Relaxed point defects in SrGaCuZnSe2S2 (P31)

Each is one defect in a periodic cell, named by the atoms that it adds and removes. Nearby atoms may have rearranged, and its site needn't be the most stable one. Unless it was free, the lattice is the bulk crystal's, which may come from another functional.

P in place of one S atom (Cu9Ga9PS17Se18Sr9Zn9, charge +1), loosely relaxed in r2SCAN:
72
Lattice="9.5152 5.4936 0 0 10.9872 0 0 0 15.743" pbc="T T T"
Sr 4.958 8.327 -0.001
Sr 1.727 3.365 0.214
Se 1.771 8.452 0.729
Se 4.858 2.892 0.764
Se 8.04 8.461 0.871
Cu 5.711 5.085 1.466
Cu 2.482 10.612 1.513
Cu 8.867 10.627 1.568
S 4.592 10.373 2.411
S 7.746 4.903 2.557
S 4.619 6.696 2.647
Ga 2.367 7.04 2.61
Ga 8.7 6.973 2.637
Ga 5.509 12.446 2.586
S 1.446 1.266 2.689
S 1.373 4.978 2.698
S 7.765 12.237 2.676
Zn 5.448 8.641 3.722
Zn 2.271 3.156 3.844
Zn 8.61 14.142 3.779
Se 4.584 2.704 4.413
Se 7.74 8.234 4.435
Se 1.41 8.298 4.4
Sr 6.079 5.474 5.246
Sr 2.91 10.983 5.264
Sr 9.223 10.988 5.277
Se 4.537 8.258 6.016
Se 1.373 2.735 6.102
Se 7.727 13.742 6.061
Cu 2.243 7.88 6.705
Cu 8.586 7.892 6.73
Cu 5.432 13.382 6.732
S 4.595 4.252 7.824
Ga 5.486 9.531 7.814
S 1.429 9.735 7.828
S 7.755 9.771 7.79
Ga 2.328 4.028 7.88
S 1.407 6.11 7.88
S 7.758 6.109 7.86
S 4.575 11.612 7.877
Ga 8.677 15.017 7.862
Zn 5.721 5.864 9.023
Zn 2.522 11.383 9.011
Zn 8.857 11.386 9.014
Se 4.903 8.059 9.635
Se 1.714 2.573 9.716
Se 8.039 13.548 9.662
Sr 1.804 7.903 10.408
Sr 8.068 8.062 10.351
Sr 4.923 13.495 10.454
Se 0.118 5.259 11.324
Se 6.587 5.329 11.306
Se 3.362 10.704 11.282
Cu 4.856 8.898 11.97
Cu 7.765 14.332 12.007
Cu 1.506 3.407 12.101
Ga 1.479 10.767 12.685
S 3.578 3.735 13.014
S 0.305 8.912 12.964
Ga 4.969 5.514 13.06
S 3.577 7.322 13.073
S 6.822 8.983 13.108
Ga 8.002 10.916 13.083
S 6.55 12.685 13.059
P 0.669 1.793 13.349
Zn 1.584 7.384 14.219
Zn 4.527 12.984 14.212
Zn 8.096 7.39 14.389
Se 2.469 11.635 14.814
Se 6.478 5.635 14.933
Se 9.502 11.219 14.955
Sr 8.017 13.947 15.736

P in place of one S atom (Cu9Ga9PS17Se18Sr9Zn9, atomic moments summing to 0.7 μB), loosely relaxed in r2SCAN:
72
Lattice="9.5152 5.4936 0 0 10.9872 0 0 0 15.743" pbc="T T T"
Sr 8.026 13.967 0.007
Se 4.853 2.898 0.812
Se 1.73 8.393 0.788
Se 8.003 8.431 0.8
Cu 2.469 10.641 1.41
Cu 5.683 5.063 1.502
Cu 8.892 10.569 1.513
S 4.595 10.353 2.526
P 1.459 1.146 2.632
S 1.418 4.858 2.562
S 7.716 4.865 2.561
Ga 2.359 6.939 2.616
Ga 8.716 6.947 2.577
Ga 5.526 12.43 2.618
S 4.615 6.694 2.666
S 7.79 12.192 2.653
Zn 2.278 3.022 3.745
Zn 5.474 8.614 3.758
Zn 8.619 14.109 3.771
Se 4.61 2.718 4.435
Se 1.416 8.209 4.416
Se 7.76 8.205 4.413
Sr 6.099 5.474 5.234
Sr 9.266 10.949 5.235
Sr 2.968 10.961 5.258
Se 1.395 2.763 6.074
Se 4.56 8.259 6.059
Se 7.742 13.743 6.073
Cu 2.259 7.913 6.733
Cu 8.605 7.908 6.726
Cu 5.439 13.402 6.747
S 4.592 4.288 7.817
S 1.423 9.786 7.813
S 7.767 9.78 7.815
Ga 2.324 4.068 7.86
S 7.746 6.148 7.892
S 1.406 6.151 7.897
Ga 5.5 9.559 7.853
S 4.588 11.641 7.915
Ga 8.67 15.061 7.857
Zn 5.681 5.923 9.021
Zn 2.51 11.424 9.02
Zn 8.853 11.426 9.017
Se 1.704 2.623 9.685
Se 4.875 8.115 9.67
Se 8.047 13.611 9.677
Sr 1.738 8.028 10.47
Sr 8.078 8.035 10.481
Sr 4.909 13.524 10.483
Se 0.101 5.319 11.319
Se 6.448 5.316 11.316
Se 3.272 10.809 11.321
Cu 1.532 3.477 12.002
Cu 4.718 8.975 11.992
Cu 7.883 14.471 11.995
S 3.486 7.302 13.014
S 6.652 12.806 13.036
S 0.316 1.814 13.053
S 3.497 3.636 13.13
Ga 4.84 5.473 13.091
S 0.326 9.123 13.129
S 6.678 9.126 13.119
Ga 1.651 10.959 13.083
Ga 8.003 10.972 13.093
Zn 1.54 7.43 14.237
Zn 7.87 7.447 14.269
Zn 4.708 12.962 14.272
Se 0.025 5.678 14.931
Se 6.372 5.653 14.932
Se 3.238 11.11 14.896
Sr 1.665 3.017 15.696
Sr 4.869 8.437 15.732

P in place of one S atom (Cu21Ga21PS41Se42Sr21Zn21, charge -1), relaxed in r2SCAN:
168
Lattice="0 0 15.743 15.8586 -5.4936 0 12.6869 10.9872 0" pbc="T T T"
Se 8.039 -2.588 0.822
Se 14.328 -2.573 0.843
Se 4.855 2.911 0.806
Se 11.203 2.903 0.824
Se 17.556 2.909 0.819
Se 23.896 2.91 0.822
Se 14.388 8.399 0.816
Cu 2.568 -0.399 1.449
Cu 8.893 -0.419 1.495
Cu 15.224 -0.43 1.501
Cu 21.578 -0.425 1.496
Cu 12.065 5.07 1.5
Cu 18.41 5.077 1.496
Cu 24.748 5.079 1.502
S 17.274 -0.636 2.542
Ga 15.043 -4.035 2.597
S 4.591 -0.631 2.56
S 10.933 -0.633 2.564
S 1.445 1.193 2.625
S 7.792 1.2 2.647
S 20.479 1.199 2.647
Ga 5.53 1.447 2.584
Ga 11.875 1.442 2.61
Ga 18.214 1.431 2.6
S 7.768 4.861 2.555
S 14.111 4.856 2.556
S 20.454 4.858 2.555
S 26.795 4.864 2.554
S 10.969 6.698 2.644
Ga 8.708 6.939 2.601
Ga 15.046 6.936 2.602
Ga 21.395 6.935 2.608
S 14.135 1.201 2.65
S 17.309 6.691 2.655
S 23.652 6.692 2.665
Zn 18.154 -2.402 3.732
Zn 11.822 -2.391 3.769
Zn 8.636 3.101 3.766
Zn 14.986 3.097 3.766
Zn 21.325 3.098 3.768
Zn 11.813 8.599 3.763
Zn 18.153 8.6 3.768
Se 14.115 -2.801 4.444
Se 4.596 2.703 4.41
Se 10.938 2.703 4.429
Se 17.288 2.702 4.418
Se 23.626 2.699 4.425
Se 14.112 8.193 4.424
Se 20.454 8.191 4.427
Sr 2.923 -0.023 5.23
Sr 9.274 -0.032 5.241
Sr 15.623 -0.038 5.238
Sr 21.954 -0.032 5.235
Sr 12.446 5.466 5.237
Sr 18.784 5.463 5.238
Sr 25.139 5.467 5.242
Se 17.258 -2.742 6.044
Se 10.909 -2.74 6.068
Se 7.739 2.75 6.061
Se 14.082 2.754 6.062
Se 20.424 2.75 6.064
Se 10.913 8.242 6.063
Se 17.251 8.24 6.064
Cu 5.43 2.413 6.729
Cu 11.779 2.409 6.744
Cu 18.118 2.412 6.737
Cu 24.469 2.413 6.741
Cu 14.945 7.919 6.747
Cu 21.293 7.907 6.745
Cu 14.96 -3.082 6.756
Ga 18.196 -1.436 7.841
S 7.765 -1.199 7.799
S 14.114 -1.195 7.799
S 20.466 -1.187 7.777
Ga 8.675 4.063 7.849
Ga 15.017 4.07 7.847
Ga 21.367 4.061 7.849
S 10.944 4.293 7.8
S 17.285 4.293 7.795
S 23.632 4.294 7.797
S 14.109 9.8 7.803
S 14.091 -4.847 7.892
Ga 5.494 -1.43 7.851
Ga 11.851 -1.432 7.857
S 4.575 0.648 7.87
S 10.924 0.647 7.895
S 17.268 0.647 7.882
S 7.758 6.143 7.886
S 14.095 6.148 7.887
S 20.441 6.137 7.886
Ga 11.844 9.559 7.853
Zn 2.519 0.443 9.04
Zn 8.856 0.428 9.019
Zn 15.206 0.428 9.024
Zn 21.553 0.427 9.018
Zn 12.035 5.926 9.02
Zn 18.377 5.919 9.017
Zn 24.721 5.924 9.028
Se 11.219 -2.871 9.671
Se 17.595 -2.839 9.674
Se 8.049 2.623 9.664
Se 14.391 2.631 9.66
Se 20.741 2.62 9.665
Se 11.22 8.116 9.667
Se 17.571 8.106 9.663
Sr 14.446 -2.968 10.543
Sr 4.894 2.539 10.487
Sr 11.253 2.549 10.491
Sr 17.595 2.539 10.483
Sr 23.942 2.551 10.495
Sr 20.769 8.038 10.485
Sr 14.423 8.073 10.512
Se 3.285 -0.19 11.314
Se 9.608 -0.175 11.312
Se 15.959 -0.139 11.319
Se 6.462 5.327 11.313
Se 12.782 5.317 11.318
Se 19.136 5.308 11.316
Se 25.453 5.286 11.316
Cu 11.054 -2 11.994
Cu 7.888 3.485 11.989
Cu 14.237 3.493 11.986
Cu 20.579 3.478 11.993
Cu 11.079 8.97 12.002
Cu 17.413 8.981 11.989
Cu 17.351 -2.004 12.061
P 16.154 -3.648 12.986
S 6.672 1.829 13.045
S 13.014 1.841 13.042
S 9.845 7.312 13.048
S 16.206 7.311 13.049
S 22.522 7.316 13.031
S 6.677 -1.867 13.134
S 19.377 -1.853 13.109
Ga 1.606 0.031 13.08
Ga 8.001 -0.019 13.097
Ga 14.336 -0.028 13.097
Ga 20.715 -0.029 13.098
S 19.367 1.818 13.05
S 9.834 3.631 13.143
S 16.19 3.626 13.135
Ga 11.178 5.466 13.104
Ga 17.528 5.462 13.098
Ga 23.861 5.471 13.107
S 13.041 9.075 13.134
S 12.966 -1.829 13.183
S 22.521 3.629 13.153
Zn 14.282 -3.568 14.238
Zn 4.695 1.935 14.251
Zn 17.402 1.937 14.263
Zn 11.061 1.951 14.264
Zn 23.753 1.951 14.268
Zn 14.24 7.42 14.261
Zn 20.578 7.442 14.263
Se 3.279 0.089 14.876
Se 9.557 0.161 14.918
Se 15.884 0.17 14.925
Se 22.265 0.157 14.925
Se 12.735 5.631 14.923
Se 19.089 5.64 14.916
Se 25.392 5.671 14.935
Sr 17.486 -2.59 15.624
Sr 11.218 -2.527 15.719
Sr 8.017 2.963 15.728
Sr 14.375 2.96 15.727
Sr 20.721 2.961 15.728
Sr 11.22 8.5 15.7
Sr 17.553 8.465 15.73
